Relaxed structures from a DFT study of SiH4 adsorbed on bare CoSi2(111), ending in a Si-Co-Si trilayer

They can include metastable forms and reference structures, such as a clean host or a free molecule. Learned potentials proposed many of the starting structures, and made any amorphous part.

A slab (Co27H4Si55), relaxed in r2SCAN+rVV10 with the first 27 atoms held:
86
Lattice="11.2586 0 0 -5.6293 9.7502 0 0 0 25" pbc="T T F"
Si 0 0 5
Si 3.753 0 5
Si 7.506 0 5
Si -1.876 3.25 5
Si 1.876 3.25 5
Si 5.629 3.25 5
Si -3.753 6.5 5
Si 0 6.5 5
Si 3.753 6.5 5
Co 0 2.167 5.766
Co 3.753 2.167 5.766
Co 7.506 2.167 5.766
Co -1.876 5.417 5.766
Co 1.876 5.417 5.766
Co 5.629 5.417 5.766
Co -3.753 8.667 5.766
Co 0 8.667 5.766
Co 3.753 8.667 5.766
Si 1.876 1.083 6.532
Si 5.629 1.083 6.532
Si 9.382 1.083 6.532
Si 0 4.333 6.532
Si 3.753 4.333 6.532
Si 7.506 4.333 6.532
Si -1.876 7.583 6.532
Si 1.876 7.583 6.532
Si 5.629 7.583 6.532
Si 0.003 2.167 8.048
Si 3.76 2.156 8.038
Si 7.506 2.163 8.039
Si -1.869 5.425 8.042
Si 1.875 5.422 8.047
Si 5.637 5.427 8.042
Si -3.727 8.661 8.039
Si 0.001 8.677 8.033
Si 3.737 8.665 8.038
Co 1.889 1.069 8.833
Co 5.633 1.089 8.845
Co 9.381 1.073 8.834
Co 3.76 4.334 8.84
Co 7.51 4.337 8.846
Co 1.861 7.582 8.849
Co 5.635 7.6 8.818
Co 0.003 4.344 8.878
Co -1.852 7.58 8.864
Si 0.006 0.006 9.618
Si 7.503 0 9.634
Si 1.887 3.239 9.567
Si 5.644 3.244 9.627
Si 9.379 3.24 9.576
Si -3.749 6.508 9.571
Si 3.757 6.509 9.559
Si -1.863 9.748 9.646
Si 0.007 6.499 9.682
Si 1.893 1.068 11.118
Si 5.641 1.094 11.128
Si 9.382 1.061 11.119
Si 3.805 4.313 11.128
Si 7.526 4.344 11.149
Si 1.873 7.594 11.137
Si 5.63 7.61 11.101
Si 0.008 4.363 11.193
Si -1.838 7.586 11.166
Co -1.86 3.229 11.841
Co 1.902 3.243 11.841
Co -3.759 6.54 11.831
Co 3.763 6.506 11.83
Co 0.005 0 11.924
Co 5.658 3.259 11.942
Co 1.88 9.74 11.937
Co 3.764 0.002 11.954
Co 0.025 6.522 12.077
Si 0.022 2.158 12.5
Si 1.952 5.379 12.519
Si 5.635 5.441 12.503
Si 7.52 2.148 12.553
Si 3.77 2.166 12.557
Si -1.915 5.414 12.585
Si -3.754 8.688 12.555
Si -0.002 8.725 12.593
Si 3.761 8.664 12.551
H -2.243 5.191 14.031
H 1.902 5.367 14.171
Si 0.547 6.419 14.231
H 1.326 7.44 14.983
H -0.166 5.57 15.221

A slab (Co27H4Si55), relaxed in rev-vdW-DF2 with the first 27 atoms held:
86
Lattice="11.3464 0 0 -5.6732 9.8263 0 0 0 25.195" pbc="T T F"
Si 0 0 5.039
Si 3.782 0 5.039
Si 7.564 0 5.039
Si -1.891 3.275 5.039
Si 1.891 3.275 5.039
Si 5.673 3.275 5.039
Si -3.782 6.551 5.039
Si 0 6.551 5.039
Si 3.782 6.551 5.039
Co 0 2.184 5.811
Co 3.782 2.184 5.811
Co 7.565 2.184 5.811
Co -1.891 5.459 5.811
Co 1.891 5.459 5.811
Co 5.673 5.459 5.811
Co -3.782 8.735 5.811
Co 0 8.735 5.811
Co 3.782 8.735 5.811
Si 1.891 1.091 6.583
Si 5.673 1.091 6.583
Si 9.455 1.091 6.583
Si 0 4.367 6.583
Si 3.782 4.367 6.583
Si 7.564 4.367 6.583
Si -1.891 7.642 6.583
Si 1.891 7.642 6.583
Si 5.673 7.642 6.583
Si 0.003 2.177 8.102
Si 3.785 2.181 8.102
Si 7.568 2.181 8.103
Si -1.889 5.455 8.105
Si 1.896 5.456 8.105
Si 5.677 5.457 8.103
Si -3.782 8.734 8.102
Si 0.004 8.734 8.105
Si 3.789 8.734 8.102
Co 1.894 1.089 8.917
Co 5.677 1.091 8.917
Co 9.459 1.089 8.917
Co 0.004 4.361 8.914
Co 3.787 4.364 8.917
Co 7.567 4.364 8.917
Co -1.891 7.642 8.913
Co 1.898 7.642 8.914
Co 5.677 7.641 8.917
Si -1.889 3.272 9.726
Si 1.896 3.272 9.726
Si 5.677 3.273 9.729
Si -3.78 6.548 9.726
Si 0.004 6.548 9.706
Si 3.787 6.548 9.726
Si -5.67 9.824 9.73
Si -1.888 9.825 9.726
Si 1.895 9.825 9.726
Si 1.898 1.086 11.234
Si 5.681 1.088 11.233
Si 9.464 1.086 11.234
Si 0.008 4.358 11.231
Si 3.792 4.361 11.233
Si 7.571 4.361 11.233
Si -1.886 7.639 11.23
Si 1.903 7.639 11.231
Si 5.681 7.638 11.234
Co -1.884 3.27 12.04
Co 1.898 3.27 12.04
Co 5.68 3.271 12.043
Co -3.776 6.547 12.039
Co 0.007 6.546 12.01
Co 3.79 6.547 12.04
Co -5.666 9.822 12.044
Co -1.885 9.822 12.039
Co 1.899 9.822 12.04
Si 0.004 2.182 12.734
Si 3.786 2.181 12.731
Si 7.568 2.181 12.731
Si -1.886 5.457 12.716
Si 1.893 5.457 12.716
Si 5.677 5.456 12.731
Si -3.778 8.731 12.733
Si 0.004 8.73 12.716
Si 3.785 8.732 12.734
H 0.001 5.142 15.699
H 1.223 7.248 15.694
H -1.212 7.254 15.708
Si 0.007 6.548 16.2
H 0.015 6.546 17.691

A slab (Co27H4Si55), relaxed in vdW-DF2 with the first 27 atoms held:
86
Lattice="11.6053 0 0 -5.8027 10.0505 0 0 0 25.77" pbc="T T F"
Si 0 0 5.154
Si 3.869 0 5.154
Si 7.737 0 5.154
Si -1.934 3.35 5.154
Si 1.934 3.35 5.154
Si 5.802 3.35 5.154
Si -3.869 6.7 5.154
Si 0 6.7 5.154
Si 3.869 6.7 5.154
Co 0 2.234 5.944
Co 3.869 2.234 5.944
Co 7.737 2.234 5.944
Co -1.934 5.584 5.944
Co 1.934 5.584 5.944
Co 5.802 5.584 5.944
Co -3.869 8.934 5.944
Co 0 8.934 5.944
Co 3.869 8.934 5.944
Si 1.934 1.116 6.733
Si 5.802 1.116 6.733
Si 9.671 1.116 6.733
Si 0 4.466 6.733
Si 3.869 4.466 6.733
Si 7.737 4.466 6.733
Si -1.934 7.817 6.733
Si 1.934 7.817 6.733
Si 5.802 7.817 6.733
Si 0.005 2.228 8.28
Si 3.873 2.23 8.281
Si 7.742 2.23 8.281
Si -1.93 5.58 8.282
Si 1.94 5.58 8.283
Si 5.808 5.581 8.281
Si -3.866 8.932 8.28
Si 0.005 8.931 8.282
Si 3.876 8.932 8.28
Co 1.938 1.113 9.126
Co 5.807 1.114 9.126
Co 9.676 1.113 9.126
Co 0.005 4.461 9.123
Co 3.873 4.463 9.126
Co 7.741 4.463 9.126
Co -1.932 7.816 9.123
Co 1.941 7.816 9.123
Co 5.807 7.814 9.126
Si -1.93 3.346 9.969
Si 1.939 3.346 9.968
Si 5.807 3.347 9.97
Si -3.865 6.697 9.968
Si 0.004 6.697 9.954
Si 3.874 6.697 9.968
Si -5.798 10.047 9.972
Si -1.93 10.048 9.968
Si 1.939 10.048 9.969
Si 1.944 1.109 11.502
Si 5.814 1.111 11.502
Si 9.683 1.109 11.502
Si 0.011 4.457 11.499
Si 3.88 4.46 11.502
Si 7.747 4.46 11.502
Si -1.925 7.811 11.499
Si 1.947 7.812 11.499
Si 5.814 7.811 11.502
Co -1.925 3.343 12.325
Co 1.943 3.343 12.325
Co 5.812 3.344 12.327
Co -3.86 6.695 12.325
Co 0.009 6.694 12.304
Co 3.879 6.695 12.325
Co -5.793 10.045 12.329
Co -1.926 10.045 12.325
Co 1.945 10.045 12.325
Si -1.929 5.581 13.045
Si 1.938 5.581 13.044
Si 0.005 8.93 13.045
Si 0.005 2.232 13.059
Si 3.874 2.231 13.056
Si 7.74 2.231 13.056
Si 5.807 5.58 13.056
Si -3.863 8.93 13.058
Si 3.872 8.93 13.059
H 0.03 5.299 16.231
H -1.18 7.389 16.24
H 1.236 7.392 16.222
Si 0.032 6.693 16.728
H 0.044 6.693 18.207

A slab (Co27H4Si55), relaxed in rev-vdW-DF2 with the first 27 atoms held:
86
Lattice="11.3464 0 0 -5.6732 9.8263 0 0 0 25.195" pbc="T T F"
Si 0 0 5.039
Si 3.782 0 5.039
Si 7.564 0 5.039
Si -1.891 3.275 5.039
Si 1.891 3.275 5.039
Si 5.673 3.275 5.039
Si -3.782 6.551 5.039
Si 0 6.551 5.039
Si 3.782 6.551 5.039
Co 0 2.184 5.811
Co 3.782 2.184 5.811
Co 7.565 2.184 5.811
Co -1.891 5.459 5.811
Co 1.891 5.459 5.811
Co 5.673 5.459 5.811
Co -3.782 8.735 5.811
Co 0 8.735 5.811
Co 3.782 8.735 5.811
Si 1.891 1.091 6.583
Si 5.673 1.091 6.583
Si 9.455 1.091 6.583
Si 0 4.367 6.583
Si 3.782 4.367 6.583
Si 7.564 4.367 6.583
Si -1.891 7.642 6.583
Si 1.891 7.642 6.583
Si 5.673 7.642 6.583
Si -0.009 2.186 8.111
Si 3.796 2.178 8.105
Si 7.567 2.185 8.095
Si -1.887 5.461 8.094
Si 1.891 5.471 8.103
Si 5.677 5.456 8.095
Si -3.77 8.726 8.103
Si 0.005 8.734 8.09
Si 3.775 8.726 8.102
Co 1.894 1.089 8.907
Co 5.691 1.083 8.921
Co 9.443 1.081 8.926
Co 0.001 4.379 8.923
Co 3.785 4.368 8.908
Co 7.569 4.368 8.905
Co -1.874 7.637 8.921
Co 1.881 7.649 8.944
Co 5.677 7.636 8.908
Si -1.889 3.274 9.725
Si 1.893 3.277 9.72
Si 5.678 3.276 9.713
Si -3.776 6.549 9.717
Si 3.783 6.55 9.727
Si -5.672 9.822 9.716
Si -1.884 9.825 9.724
Si 0.003 6.547 9.771
Si 1.892 9.822 9.778
Si 1.902 1.084 11.222
Si 5.693 1.109 11.223
Si 9.437 1.072 11.243
Si 0.002 4.383 11.242
Si 3.794 4.361 11.221
Si 7.567 4.373 11.209
Si -1.89 7.634 11.223
Si 5.692 7.625 11.218
Si 1.888 7.653 11.255
Co 1.891 3.268 12.031
Co 5.68 3.275 12.03
Co 9.461 3.259 12.036
Co -3.766 6.551 12.039
Co 3.777 6.553 12.042
Co -5.672 9.824 12.025
Co -1.873 9.824 12.038
Co 0.003 6.544 12.164
Co 1.877 9.814 12.204
Si 0.008 2.174 12.719
Si 3.777 2.188 12.725
Si 7.568 2.228 12.714
Si -1.929 5.415 12.727
Si 1.929 5.418 12.721
Si 5.676 5.462 12.739
Si -3.784 8.742 12.724
Si 3.829 8.718 12.702
Si -0.041 8.754 12.705
H -0.043 7.285 13.596
Si 7.551 0.008 14.577
H 8.788 0.644 15.152
H 6.388 0.749 15.178
H 1.827 8.45 15.165

A slab (Co27H4Si55), relaxed in vdW-DF2 with the first 27 atoms held:
86
Lattice="11.6053 0 0 -5.8027 10.0505 0 0 0 25.77" pbc="T T F"
Si 0 0 5.154
Si 3.869 0 5.154
Si 7.737 0 5.154
Si -1.934 3.35 5.154
Si 1.934 3.35 5.154
Si 5.802 3.35 5.154
Si -3.869 6.7 5.154
Si 0 6.7 5.154
Si 3.869 6.7 5.154
Co 0 2.234 5.944
Co 3.869 2.234 5.944
Co 7.737 2.234 5.944
Co -1.934 5.584 5.944
Co 1.934 5.584 5.944
Co 5.802 5.584 5.944
Co -3.869 8.934 5.944
Co 0 8.934 5.944
Co 3.869 8.934 5.944
Si 1.934 1.116 6.733
Si 5.802 1.116 6.733
Si 9.671 1.116 6.733
Si 0 4.466 6.733
Si 3.869 4.466 6.733
Si 7.737 4.466 6.733
Si -1.934 7.817 6.733
Si 1.934 7.817 6.733
Si 5.802 7.817 6.733
Si -0.014 2.232 8.293
Si 3.887 2.227 8.286
Si 7.743 2.238 8.27
Si -1.929 5.585 8.271
Si 1.936 5.601 8.284
Si 5.807 5.58 8.273
Si -3.854 8.924 8.283
Si 0.004 8.936 8.265
Si 3.861 8.922 8.28
Co 1.938 1.114 9.111
Co 5.829 1.107 9.133
Co 9.654 1.1 9.143
Co 0.003 4.476 9.129
Co 3.871 4.468 9.114
Co 7.744 4.469 9.109
Co -1.913 7.81 9.129
Co 5.808 7.81 9.114
Co 1.921 7.829 9.165
Si 5.808 3.354 9.946
Si 3.875 0 9.957
Si -1.93 3.348 9.961
Si 1.937 3.35 9.958
Si -3.862 6.699 9.951
Si 0.003 6.69 10.02
Si 3.871 6.698 9.962
Si -5.798 10.046 9.954
Si 1.935 10.046 10.046
Si 1.951 1.104 11.488
Si 5.834 1.145 11.489
Si 9.641 1.084 11.522
Si 0.004 4.486 11.507
Si 3.881 4.463 11.487
Si 7.745 4.478 11.469
Si -1.929 7.808 11.485
Si 1.923 7.84 11.536
Si 5.827 7.794 11.481
Co 1.935 3.339 12.314
Co 9.679 3.326 12.315
Co 5.815 3.357 12.306
Co -3.846 6.703 12.317
Co 3.857 6.709 12.321
Co -5.799 10.047 12.307
Co -1.903 10.048 12.314
Co 0 6.681 12.457
Co 1.912 10.036 12.579
Si 0.013 2.222 13.037
Si 3.86 2.241 13.039
Si 7.741 2.292 13.03
Si -1.984 5.521 13.049
Si 1.981 5.529 13.042
Si -3.867 8.947 13.039
Si -0.051 8.948 13.027
Si 3.927 8.917 13.019
Si 5.803 5.595 13.055
H -0.063 7.526 13.891
Si 7.712 0.001 15.021
H 6.543 0.717 15.605
H 8.927 0.654 15.585
H 1.879 8.672 15.588
